Relaxed surfaces of TiPb2O6 (Pbcn)

Miller indices refer to the conventional cell with roughly a = 14.6 Å, b = 5.8 Å, c = 5.3 Å. A slab's termination, or an adsorbate's site, needn't be the most stable one. Unless it was free, the lattice is the bulk crystal's, which may come from another functional.

A (311) slab (96 O, 32 Pb and 16 Ti atoms), relaxed in r2SCAN+rVV10:
144
Lattice="7.7969 0 0 2.774 18.6738 0 0 0 26.7494" pbc="T T F"
O 2.279 11.26 7.367
O 6.552 4.869 7.61
O 4.236 1.034 7.836
O 3.77 13.907 7.824
O 3.33 4.235 7.891
O 5.749 17.25 7.865
O 6.769 10.361 8.013
O 7.431 7.622 8.06
O 2.96 16.76 8.138
O 8.201 13.571 8.253
O 4.621 7.319 8.525
Pb 3.975 11.869 8.509
O 1.219 0.798 8.631
Pb 2.803 2.362 8.632
Ti 6.156 8.725 8.595
Pb 9.899 14.896 8.625
Pb 8.139 5.686 8.671
Pb 8.48 11.389 8.697
O 8.017 16.233 8.708
Ti 7.227 18.095 8.674
O 0.857 3.491 8.811
O 4.265 9.686 8.803
Pb 4.901 5.208 8.893
Pb 6.504 14.753 9.038
Ti 4.313 17.54 8.979
Pb 7.185 2.002 9.112
Ti 3.074 8.289 9.302
O 2.097 6.543 9.448
O 5.792 12.727 9.36
O 6.189 0.156 9.511
O 5.416 3.101 9.64
O 1.584 9.376 9.564
O 2.462 12.331 9.936
O 4.858 15.755 9.9
O 6.104 18.282 10.09
O 6.725 5.685 10.327
O 6.49 8.763 10.423
O 2.97 2.402 10.772
O 7.874 11.351 10.798
O 10.016 15.036 10.771
O 3.945 5.121 10.944
O 3.55 17.484 10.911
O 3.459 7.97 11.062
O 7.278 14.398 11.087
O 7.618 1.898 11.216
O 4.706 11.084 11.387
Ti 2.551 6.18 11.548
Pb 8.395 9.319 11.502
Pb 6.291 12.532 11.587
Ti 3.975 15.634 11.629
Pb 9.694 18.541 11.641
Pb 4.807 3.13 11.723
O 1.195 4.844 11.659
O 4.444 13.812 11.849
O 8.186 16.974 11.83
O 8.604 7.233 11.885
Pb 5.075 9.083 11.995
Pb 2.899 12.278 11.981
Ti 7.209 5.862 12.081
Ti 8.666 15.166 12.138
O 5.134 1.061 12.219
Pb 1.458 2.82 12.219
Pb 6.369 18.226 12.165
O 2.264 10.249 12.444
O 5.838 7.023 12.643
O 6.364 4.165 12.67
O 5.366 16.383 12.695
O 1.943 0.742 12.788
O 9.056 13.291 12.839
O 6.887 9.823 12.965
O 2.604 15.756 13.045
O 3.322 3.342 13.386
O 2.975 6.334 13.364
O 6.467 12.594 13.704
O 9.981 18.527 13.784
O 7.813 15.059 13.91
O 4.355 8.934 13.962
O 0.459 2.653 14.107
O 7.731 5.511 14.08
O 3.706 11.967 14.055
O 6.807 18.101 14.305
Pb 4.84 6.857 14.531
O 8.961 8.616 14.53
Pb 2.703 10.124 14.584
Ti 8.203 13.184 14.612
Ti 6.885 3.814 14.668
Pb 1.222 0.593 14.754
Pb 6.173 16.072 14.769
O 5.491 2.443 14.865
O 8.683 11.376 14.92
O 4.627 14.538 14.9
Pb 1.49 6.546 15.027
O 5.103 4.832 15.091
Pb 7.175 9.809 15.109
Ti 5.096 12.716 15.12
Pb 5.699 0.357 15.247
Ti 3.747 3.496 15.201
Pb 2.781 15.818 15.162
O 4.366 17.266 15.362
O 6.477 7.778 15.533
O 2.839 1.707 15.687
O 9.591 13.952 15.662
O 2.352 4.555 15.805
O 5.522 10.866 15.838
O 3.328 7.274 15.978
O 6.852 13.314 15.978
O 8.994 16.999 15.951
O 7.605 0.913 16.326
O 7.369 3.991 16.423
O 2.967 10.067 16.659
O 4.214 12.595 16.849
O 6.61 16.019 16.814
O 8.678 6.575 17.11
O 4.714 0.3 17.185
O 7.906 9.52 17.238
O 4.201 3.133 17.301
Ti 3.223 1.387 17.447
O 3.279 15.623 17.39
Pb 6.909 7.674 17.637
Pb 2.567 13.597 17.712
Ti 4.759 10.81 17.771
Pb 1.397 4.468 17.856
O 5.441 6.185 17.938
O 4.807 18.664 17.947
O 8.852 12.117 18.041
Pb 5.955 3.99 18.078
Pb 3.494 7.314 18.117
O 5.078 8.878 18.119
Ti 1.844 10.255 18.075
Pb 6.97 13.454 18.125
Pb 8.389 16.961 18.053
Ti 0.141 0.951 18.154
O 1.676 2.357 18.224
Pb 5.096 16.481 18.24
O 8.667 14.779 18.496
O 6.112 11.59 18.611
O 6.664 2.054 18.689
O 10.099 17.989 18.736
O 2.968 5.441 18.858
O 2.062 8.642 18.914
O 3.323 11.1 18.885
O 5.301 14.443 18.925
O 7.543 4.807 19.139
O 6.792 17.09 19.382

A (311) slab (96 O, 32 Pb and 16 Ti atoms), relaxed in r2SCAN+rVV10:
144
Lattice="7.7969 0 0 2.774 18.6738 0 0 0 27.8722" pbc="T T F"
O 2.913 3.095 7.761
O 7.282 0.036 8.141
O 4.526 8.681 8.262
O 7.722 14.693 8.43
O 7.994 2.826 8.538
O 6.905 17.982 8.472
O 6.675 12.057 8.582
O 7.249 5.732 8.669
O 9.07 8.669 8.738
O 3.873 11.742 8.678
O 4.876 4.874 8.989
Pb 1.066 0.887 9.113
Ti 6.73 3.839 9.116
O 5.339 2.472 9.176
Pb 3.042 9.874 9.243
O 4.829 14.491 9.224
Pb 6.35 16.13 9.237
O 4.391 17.233 9.244
Ti 3.502 3.383 9.25
Pb 5.119 6.898 9.269
O 9.04 11.341 9.31
Ti 8.138 13.199 9.332
Pb 5.649 0.36 9.492
Pb 1.188 6.641 9.475
Pb 7.373 10.094 9.578
Ti 5.119 12.603 9.597
Pb 2.96 15.801 9.705
O 2.707 1.66 10.048
O 2.134 4.717 10.033
O 6.743 8.075 9.99
O 9.786 13.952 10.112
O 8.962 16.884 10.212
O 3.223 7.408 10.318
O 5.579 10.781 10.52
O 6.943 13.316 10.7
O 7.471 0.839 10.833
O 7.155 3.966 10.918
O 3.011 10.081 11.365
O 6.5 16.166 11.373
O 4.676 0.265 11.496
O 4.305 12.593 11.46
O 4.017 3.124 11.573
O 8.62 6.611 11.559
O 5.424 6.278 11.713
O 8.043 9.65 11.668
O 3.43 15.7 11.79
Pb 1.302 4.436 12.017
Ti 3.3 1.427 12.053
O 1.918 0.008 12.229
Pb 6.991 7.787 12.209
Ti 4.787 10.81 12.235
Pb 2.743 13.725 12.331
Pb 8.327 16.976 12.299
Pb 5.651 4.168 12.414
O 9.007 12.176 12.436
O 1.498 2.386 12.455
Pb 3.573 7.419 12.45
O 5.15 8.927 12.474
Ti 7.94 0.982 12.6
Ti 1.628 10.355 12.702
Pb 7.161 13.429 12.782
O 8.715 14.905 12.814
Pb 5.008 16.696 12.847
O 2.986 5.409 12.952
O 6.541 2.147 13.139
O 9.921 17.968 13.216
O 6.134 11.57 13.305
O 7.518 4.93 13.428
O 2.03 8.475 13.419
O 5.473 14.555 13.406
O 3.369 10.962 13.589
O 3.692 1.506 13.916
O 6.879 17.168 13.956
O 7.202 7.711 14.283
O 3.053 13.744 14.444
O 5.098 4.119 14.466
O 8.541 10.199 14.453
O 4.437 7.104 14.567
O 0.65 0.705 14.656
O 4.03 16.527 14.733
O 7.585 13.265 14.92
Pb 5.563 1.977 15.025
O 1.855 3.769 15.058
Pb 3.409 5.245 15.09
Ti 8.943 8.318 15.17
Ti 2.631 17.692 15.272
O 1.564 6.498 15.436
O 5.421 9.747 15.398
Pb 6.998 11.255 15.422
O 9.073 16.288 15.417
Pb 7.828 4.949 15.541
Pb 4.92 14.506 15.458
Pb 2.244 1.697 15.573
Ti 5.784 7.864 15.637
O 8.653 18.665 15.643
Pb 3.58 10.886 15.663
Ti 7.271 17.247 15.819
Pb 9.269 14.238 15.855
O 7.141 2.974 16.082
O 2.528 9.024 16.204
O 5.147 12.396 16.159
O 1.951 12.062 16.313
O 6.554 15.55 16.299
O 6.266 6.081 16.412
O 5.894 18.409 16.376
O 4.071 2.508 16.499
O 7.56 8.593 16.507
O 3.416 14.708 16.955
O 3.1 17.835 17.039
O 3.628 5.358 17.172
O 4.992 7.893 17.352
O 7.348 11.265 17.554
O 1.609 1.79 17.66
O 0.784 4.722 17.76
O 8.437 13.957 17.84
O 7.864 17.014 17.825
O 3.828 10.599 17.882
Pb 7.611 2.872 18.167
Ti 5.452 6.071 18.275
Pb 3.198 8.58 18.294
Pb 9.383 12.033 18.397
Pb 4.922 18.314 18.38
Ti 2.432 5.474 18.54
O 6.18 1.44 18.628
Pb 4.221 2.544 18.636
O 5.742 4.183 18.648
O 1.531 7.332 18.562
Pb 7.529 8.8 18.63
Pb 5.452 11.776 18.603
Ti 7.069 15.291 18.622
O 5.232 16.202 18.696
Ti 3.841 14.834 18.756
Pb 9.505 17.787 18.759
O 5.695 13.8 18.883
O 1.5 10.005 19.134
O 6.698 6.932 19.195
O 3.322 12.942 19.204
O 3.895 6.617 19.29
O 2.576 15.847 19.334
O 3.666 0.691 19.4
O 2.849 3.981 19.442
O 6.045 9.993 19.61
O 3.289 18.638 19.731
O 7.658 15.578 20.112

A (310) slab (72 O, 24 Pb and 12 Ti atoms), relaxed in r2SCAN+rVV10:
108
Lattice="5.2415 0 0 0 22.6508 0 0 0 24.8954" pbc="T T F"
O 2.115 5.838 7.359
O 0.506 17.164 7.359
O 0.21 2.01 7.504
O 2.411 13.336 7.504
O 0.258 9.569 7.66
O 2.363 20.894 7.66
O 2.819 2.89 8.054
Pb 3.718 4.84 8.095
O 5.043 14.216 8.054
Pb 4.145 16.165 8.095
Pb 3.879 0.967 8.25
O 4.647 6.94 8.2
O 2.987 10.382 8.227
Pb 3.983 12.292 8.25
O 3.215 18.265 8.2
O 4.875 21.708 8.227
Ti 4.084 8.719 8.423
Ti 3.778 20.045 8.423
O 0.207 4.449 9.146
O 2.267 8.27 9.135
Ti 1.327 9.992 9.138
O 2.414 15.775 9.146
O 0.353 19.595 9.135
Ti 1.294 21.317 9.138
O 2.064 0.446 9.15
O 0.557 11.772 9.15
Pb 1.226 6.428 9.271
Pb 1.395 17.753 9.271
Pb 1.192 2.545 9.384
Pb 1.428 13.871 9.384
O 2.792 5.146 10.029
O 4.904 9.11 10
O 5.07 16.471 10.029
O 2.958 20.435 10
O 4.667 1.591 10.189
O 3.195 12.916 10.189
O 2.005 10.267 11.02
O 0.615 21.592 11.02
O 0.2 6.574 11.157
O 2.421 17.899 11.157
O 2.247 2.635 11.273
O 0.374 13.96 11.273
Pb 3.744 9.301 11.806
Pb 4.119 20.627 11.806
Ti 3.929 1.813 11.91
Pb 3.81 5.39 11.886
O 2.832 7.383 11.884
Ti 3.934 13.138 11.91
Pb 4.053 16.715 11.886
O 5.03 18.709 11.884
O 3.264 0.055 11.981
O 4.911 3.588 11.997
O 4.599 11.38 11.981
O 2.951 14.914 11.997
O 0.33 1.411 12.898
O 1.978 4.945 12.915
O 2.291 12.737 12.898
O 0.643 16.27 12.915
Ti 1.313 3.186 12.985
O 0.211 8.941 13.011
Pb 1.189 10.935 13.01
Ti 1.308 14.512 12.985
O 2.41 20.267 13.011
Pb 1.432 22.26 13.01
Pb 1.123 7.023 13.09
Pb 1.498 18.349 13.09
O 2.995 2.365 13.623
O 4.867 13.69 13.623
O 2.821 9.751 13.738
O 5.041 21.076 13.738
O 4.626 6.058 13.875
O 3.236 17.383 13.875
O 0.574 3.408 14.706
O 2.046 14.734 14.706
O 2.283 7.215 14.896
O 0.172 11.179 14.866
O 0.337 18.54 14.896
O 2.449 22.504 14.866
Pb 4.049 2.454 15.511
Pb 3.813 13.779 15.511
Pb 3.847 9.897 15.625
Pb 4.016 21.222 15.625
O 5.035 0.55 15.75
O 3.178 4.553 15.745
O 2.828 11.875 15.75
O 4.685 15.878 15.745
Ti 3.948 6.333 15.757
O 4.888 8.055 15.761
Ti 3.915 17.658 15.757
O 2.974 19.381 15.761
Ti 1.464 7.605 16.472
Ti 1.157 18.931 16.472
Pb 1.362 4.032 16.645
Pb 1.258 15.358 16.645
O 0.366 5.942 16.669
O 2.026 9.385 16.696
O 2.255 17.268 16.669
O 0.595 20.71 16.696
Pb 1.524 0.16 16.801
O 2.423 2.109 16.842
Pb 1.097 11.485 16.801
O 0.198 13.434 16.842
O 2.879 6.756 17.236
O 4.983 18.081 17.236
O 5.032 2.989 17.392
O 2.831 14.314 17.392
O 4.736 10.486 17.536
O 3.127 21.812 17.536

A (010) slab (48 O, 16 Pb and 8 Ti atoms), relaxed in r2SCAN+rVV10:
72
Lattice="5.2415 0 0 0 14.6011 0 0 0 25.3503" pbc="T T F"
O 5.171 3.723 7.285
O 2.691 10.878 7.285
O 2.718 6.297 7.481
O 5.144 8.305 7.481
O 2.963 1.171 7.641
O 4.899 13.43 7.641
Pb 1.325 2.431 8.137
Ti 1.31 7.301 8.142
Pb 1.296 12.171 8.137
Pb 3.999 4.992 8.602
Pb 3.864 9.609 8.602
Ti 3.931 0 8.732
O 0.496 6.096 9.222
O 2.125 8.505 9.222
O 0.264 1.034 9.261
O 2.456 3.728 9.331
O 0.165 10.873 9.331
O 2.356 13.567 9.261
O 5.064 3.675 10.203
O 2.798 10.926 10.203
O 2.948 1.004 10.36
O 4.914 13.597 10.36
O 3.198 6.056 10.507
O 4.665 8.545 10.507
Ti 1.31 0 10.747
Pb 1.403 4.904 10.964
Pb 1.217 9.697 10.964
Pb 4.061 2.335 11.539
Pb 3.802 12.266 11.539
Ti 3.931 7.301 11.702
O 0.644 1.237 11.975
O 1.977 13.365 11.975
O 0.322 6.29 12.126
O 2.299 8.311 12.126
O 2.463 3.595 12.252
O 0.158 11.006 12.252
O 5.083 3.595 13.098
O 2.779 11.006 13.098
O 2.943 6.29 13.224
O 4.919 8.311 13.224
O 3.265 1.237 13.376
O 4.597 13.365 13.376
Ti 1.31 7.301 13.648
Pb 1.44 2.335 13.811
Pb 1.181 12.266 13.811
Pb 4.024 4.904 14.386
Pb 3.838 9.697 14.386
Ti 3.931 0 14.603
O 0.577 6.056 14.844
O 2.044 8.545 14.844
O 0.327 1.004 14.99
O 2.293 13.597 14.99
O 2.443 3.675 15.147
O 0.177 10.926 15.147
O 5.077 3.728 16.019
O 2.786 10.873 16.019
O 2.885 1.034 16.089
O 3.116 6.096 16.128
O 4.746 8.505 16.128
O 4.977 13.567 16.089
Ti 1.31 0 16.619
Pb 1.378 4.992 16.748
Pb 1.243 9.609 16.748
Pb 3.945 2.431 17.213
Ti 3.931 7.301 17.208
Pb 3.917 12.171 17.213
O 0.342 1.171 17.71
O 2.279 13.43 17.71
O 0.098 6.297 17.869
O 2.523 8.305 17.869
O 2.551 3.723 18.065
O 0.07 10.878 18.065

A (001) slab (48 O, 16 Pb and 8 Ti atoms), relaxed in r2SCAN+rVV10:
72
Lattice="5.7722 0 0 0 14.6011 0 0 0 25.8566" pbc="T T F"
O 2.528 7.8 7.642
O 5.414 14.102 7.642
O 0.138 3.195 7.913
O 3.024 4.105 7.913
O 1.083 7.91 7.872
O 3.969 13.992 7.872
Pb 4.679 9.51 8.799
Pb 1.793 12.392 8.799
Pb 1.835 2.709 8.974
Pb 4.721 4.592 8.974
Ti 4.879 0.271 9.242
Ti 1.993 7.03 9.242
O 3.592 1.55 9.686
O 0.706 5.75 9.686
O 0.608 10.703 9.699
O 3.494 11.198 9.699
O 0.762 1.04 9.893
O 3.648 6.261 9.893
O 2.341 8.226 10.618
O 5.227 13.675 10.618
O 5.343 3.587 10.751
O 2.457 3.713 10.751
O 5.09 8.449 10.865
O 2.204 13.453 10.865
Pb 1.064 9.693 11.475
Pb 3.95 12.209 11.475
Ti 1.022 0.031 11.627
Ti 3.909 7.269 11.627
Pb 3.899 2.414 11.751
Pb 1.013 4.887 11.751
O 2.12 1.31 12.442
O 5.006 5.99 12.442
O 2.476 10.932 12.471
O 5.362 10.97 12.471
O 5.149 0.973 12.607
O 2.263 6.328 12.607
O 3.509 8.273 13.25
O 0.623 13.628 13.25
O 0.41 3.631 13.386
O 3.296 3.669 13.386
O 0.766 8.611 13.414
O 3.653 13.291 13.414
Pb 4.759 9.714 14.106
Pb 1.873 12.187 14.106
Ti 1.864 7.332 14.229
Ti 4.75 14.57 14.229
Pb 1.823 2.392 14.381
Pb 4.709 4.908 14.381
O 3.568 1.148 14.991
O 0.682 6.152 14.991
O 3.315 10.888 15.105
O 0.429 11.014 15.105
O 0.545 0.926 15.239
O 3.431 6.375 15.239
O 2.125 8.34 15.963
O 5.011 13.561 15.963
O 2.278 3.403 16.158
O 5.164 3.898 16.158
O 5.066 8.851 16.171
O 2.18 13.051 16.171
Ti 3.779 7.572 16.615
Ti 0.893 14.33 16.615
Pb 1.051 10.009 16.882
Pb 3.937 11.893 16.882
Pb 3.98 2.209 17.058
Pb 1.093 5.092 17.058
O 2.748 10.496 17.944
O 5.634 11.406 17.944
O 1.803 0.609 17.984
O 4.689 6.691 17.984
O 0.358 0.499 18.214
O 3.244 6.801 18.214

A (100) slab (24 O, 8 Pb and 4 Ti atoms), relaxed in r2SCAN+rVV10 with the first 16 atoms held:
36
Lattice="5.2415 0 0 0 5.7722 0 0 0 29.0644" pbc="T T F"
O 2.84 0.447 12.043
O 0.22 2.439 11.962
O 2.84 3.333 11.962
O 0.22 5.325 12.043
Pb 1.222 1.1 13.288
Pb 3.842 4.672 13.288
O 4.635 0.719 14.414
O 2.015 5.053 14.414
O 2.284 2.312 14.651
O 4.905 3.46 14.651
Ti 3.931 1.939 15.653
Ti 1.31 3.833 15.653
O 0.337 2.312 16.655
O 2.958 3.46 16.655
O 3.227 0.719 16.891
O 0.606 5.053 16.891
O 3.097 0.477 7.373
O 0.477 5.296 7.373
Ti 1.625 0.614 8.379
Ti 4.246 5.158 8.379
O 5.021 0.636 9.46
O 2.083 2.167 9.487
O 4.704 3.605 9.487
O 2.401 5.136 9.46
Pb 3.819 1.85 10.713
Pb 1.198 3.922 10.713
Pb 1.376 1.065 18.017
Pb 3.997 4.708 18.017
O 5.001 0.452 19.322
O 2.475 2.377 19.255
O 5.096 3.395 19.255
O 2.38 5.32 19.322
Pb 4.11 1.955 20.575
Pb 1.489 3.817 20.575
O 0.59 2.221 21.686
O 3.211 3.551 21.686

A (100) slab (24 O, 8 Pb and 4 Ti atoms), relaxed in r2SCAN+rVV10:
36
Lattice="5.2415 0 0 0 5.7722 0 0 0 29.2202" pbc="T T F"
O 2.35 2.227 7.442
O 4.971 3.546 7.442
Pb 4.001 2.002 8.608
Pb 1.38 3.77 8.608
O 0.535 2.091 9.77
O 3.156 3.681 9.77
O 2.998 0.605 9.95
O 0.377 5.167 9.95
Ti 1.368 0.867 10.969
Ti 3.989 4.906 10.969
O 4.925 0.563 11.993
O 2.305 5.209 11.993
O 2.023 2.163 12.181
O 4.644 3.609 12.181
Pb 3.842 1.807 13.32
Pb 1.221 3.966 13.32
O 0.234 2.418 14.558
O 2.855 3.354 14.558
O 2.855 0.468 14.662
O 0.234 5.304 14.662
Pb 1.221 1.08 15.9
Pb 3.842 4.693 15.9
O 4.644 0.723 17.039
O 2.023 5.049 17.039
O 2.305 2.323 17.227
O 4.925 3.449 17.227
Ti 3.989 2.019 18.251
Ti 1.368 3.753 18.251
O 0.377 2.281 19.27
O 2.998 3.491 19.27
O 3.156 0.795 19.45
O 0.535 4.977 19.45
Pb 1.38 0.884 20.612
Pb 4.001 4.889 20.612
O 4.971 0.659 21.778
O 2.35 5.113 21.778

A (311) slab (144 O, 48 Pb and 24 Ti atoms), relaxed in r2SCAN+rVV10 with the first 74 atoms held:
216
Lattice="7.7969 0 0 2.774 18.6738 0 0 0 32.8176" pbc="T T F"
O 3.274 3.289 13.331
O 3.024 6.388 13.418
O 6.474 12.578 13.77
O 10.013 18.559 13.796
O 7.783 15.044 13.893
O 4.432 8.956 14
O 0.447 2.682 14.092
O 7.699 5.536 14.106
O 3.714 11.975 14.147
O 6.776 18.121 14.216
O 8.992 8.645 14.521
Ti 6.867 3.836 14.631
Pb 4.904 6.872 14.617
Ti 8.254 13.173 14.631
Pb 2.767 10.092 14.703
Pb 6.171 16.127 14.72
Pb 1.261 0.673 14.806
O 5.484 2.449 14.764
O 8.684 11.368 14.908
O 4.661 14.563 14.876
O 5.087 4.808 15.02
Pb 1.513 6.584 14.978
Pb 7.174 9.804 15.064
Pb 2.781 15.839 15.081
Pb 5.667 0.385 15.167
Ti 3.704 3.421 15.153
Ti 5.091 12.758 15.153
O 4.353 17.286 15.263
O 6.569 7.81 15.568
O 9.631 13.956 15.637
O 2.872 1.721 15.677
O 2.327 4.576 15.691
O 8.913 16.975 15.783
O 5.562 10.887 15.891
O 3.332 7.372 15.987
O 6.871 13.353 16.013
O 7.547 0.87 16.365
O 7.297 3.969 16.452
O 2.95 10.159 16.804
O 6.489 16.14 16.83
O 4.259 12.625 16.927
O 8.705 6.537 17.034
O 4.721 0.263 17.127
O 4.175 3.117 17.14
O 7.987 9.556 17.181
O 3.253 15.702 17.25
O 5.469 6.226 17.555
Ti 3.344 1.417 17.665
Pb 1.38 4.453 17.651
Pb 7.04 7.673 17.737
Ti 4.731 10.754 17.665
O 1.96 0.03 17.798
Pb 2.648 13.708 17.754
Pb 8.308 16.928 17.84
O 5.161 8.949 17.942
O 8.934 12.144 17.91
Pb 5.787 4.165 18.012
O 1.563 2.389 18.054
Pb 3.65 7.385 18.098
Pb 7.054 13.42 18.115
Ti 0.18 1.002 18.187
Ti 1.567 10.338 18.187
Pb 4.918 16.64 18.201
O 8.626 14.867 18.297
O 3.045 5.391 18.602
O 6.6 2.157 18.725
O 6.108 11.537 18.671
O 9.92 17.975 18.711
O 5.389 14.556 18.817
O 2.038 8.468 18.925
O 7.605 4.953 19.021
O 3.347 10.934 19.047
O 6.797 17.124 19.399
O 3.774 1.55 19.486
O 2.292 11.228 7.396
O 6.562 4.856 7.627
O 4.247 1.048 7.817
O 3.772 13.88 7.833
O 5.726 17.29 7.802
O 3.315 4.247 7.903
O 6.792 10.341 8.037
O 7.448 7.607 8.076
O 2.941 16.747 8.09
O 8.208 13.544 8.257
O 4.633 7.306 8.548
Pb 3.979 11.849 8.538
O 1.197 0.795 8.587
Pb 2.793 2.357 8.611
Ti 6.178 8.711 8.624
Pb 9.894 14.887 8.603
Ti 7.215 18.087 8.628
Pb 8.15 5.674 8.693
Pb 8.495 11.371 8.73
O 7.981 16.213 8.677
O 4.284 9.669 8.841
O 0.849 3.48 8.855
Pb 4.905 5.196 8.901
Ti 4.298 17.538 8.925
Pb 6.503 14.706 9.039
Pb 7.163 1.983 9.095
Ti 3.087 8.272 9.325
O 5.797 12.692 9.389
O 6.17 0.138 9.498
O 2.104 6.537 9.485
O 5.41 3.102 9.641
O 1.603 9.368 9.596
O 4.845 15.739 9.846
O 2.474 12.296 9.971
O 6.075 18.266 10.034
O 6.732 5.697 10.342
O 6.522 8.755 10.447
O 2.965 2.376 10.741
O 9.998 15.024 10.744
O 7.894 11.349 10.836
O 3.536 17.474 10.864
O 3.952 5.116 10.97
O 3.469 7.96 11.089
O 7.264 14.376 11.09
O 7.585 1.886 11.2
O 4.718 11.072 11.44
Pb 8.442 9.319 11.54
Ti 2.572 6.176 11.595
Pb 6.299 12.514 11.639
Ti 3.977 15.623 11.577
Pb 4.797 3.116 11.721
O 1.208 4.852 11.707
Pb 9.698 18.523 11.652
O 8.165 16.971 11.817
O 8.626 7.233 11.932
O 4.436 13.798 11.858
Pb 5.091 9.058 12.006
Pb 2.904 12.252 12.024
Ti 7.209 5.864 12.098
Ti 8.648 15.174 12.118
Pb 6.316 18.25 12.1
O 5.121 1.044 12.193
Pb 1.434 2.796 12.175
O 2.302 10.239 12.524
O 6.377 4.156 12.646
O 5.36 16.374 12.626
O 5.851 7.028 12.678
O 1.887 0.728 12.765
O 9.066 13.299 12.856
O 6.901 9.843 12.952
O 2.592 15.773 12.99
O 7.229 7.739 19.828
O 2.92 13.668 19.865
O 8.552 10.213 19.961
O 5.16 4.11 20.053
O 3.97 16.484 20.14
O 0.67 0.682 20.172
O 4.461 7.138 20.191
O 7.519 13.273 20.294
Pb 5.614 2.042 20.642
O 1.926 3.794 20.624
Pb 3.505 5.262 20.718
Ti 8.97 8.338 20.699
Ti 10.409 17.648 20.72
Pb 6.917 11.26 20.793
Pb 4.73 14.454 20.812
O 8.992 16.279 20.886
O 1.657 6.541 21.001
O 5.386 9.714 20.96
Pb 2.25 1.722 21.097
O 8.613 18.66 21.111
Pb 7.92 4.989 21.166
Ti 5.844 7.889 21.24
Pb 3.522 10.998 21.178
Ti 7.249 17.336 21.222
Pb 9.176 14.193 21.278
O 5.103 12.44 21.377
O 7.26 2.952 21.618
O 2.557 9.136 21.728
O 6.353 15.552 21.729
O 5.87 18.396 21.847
O 6.286 6.038 21.953
O 1.927 12.163 21.982
O 4.083 2.463 22.077
O 7.621 8.487 22.074
O 3.299 14.757 22.371
O 3.09 17.815 22.475
O 3.746 5.245 22.783
O 7.348 11.215 22.846
O 4.976 7.773 22.971
O 1.637 1.736 23.177
O 8.219 14.144 23.222
O 0.877 4.7 23.319
O 7.718 16.975 23.333
O 4.025 10.82 23.429
Ti 6.734 15.24 23.493
Pb 7.681 2.855 23.723
Pb 3.318 8.806 23.778
Ti 5.524 5.974 23.893
Pb 4.916 18.316 23.916
O 6.198 1.358 23.962
O 5.538 13.843 23.976
O 1.841 7.299 24.14
Pb 9.123 12.14 24.088
Pb 9.468 17.838 24.125
Pb 4.255 2.481 24.207
O 5.851 4.043 24.23
Ti 2.606 5.424 24.19
Pb 7.724 8.624 24.215
Ti 3.644 14.801 24.194
Pb 5.842 11.663 24.28
O 5.189 16.206 24.269
O 1.613 9.968 24.561
O 6.88 6.765 24.728
O 2.373 15.905 24.742
O 3.029 13.171 24.781
O 3.732 0.591 24.915
O 2.8 3.79 25.001
O 4.095 6.222 25.016
O 6.049 9.632 24.985
O 3.259 18.656 25.191
O 7.53 12.284 25.421
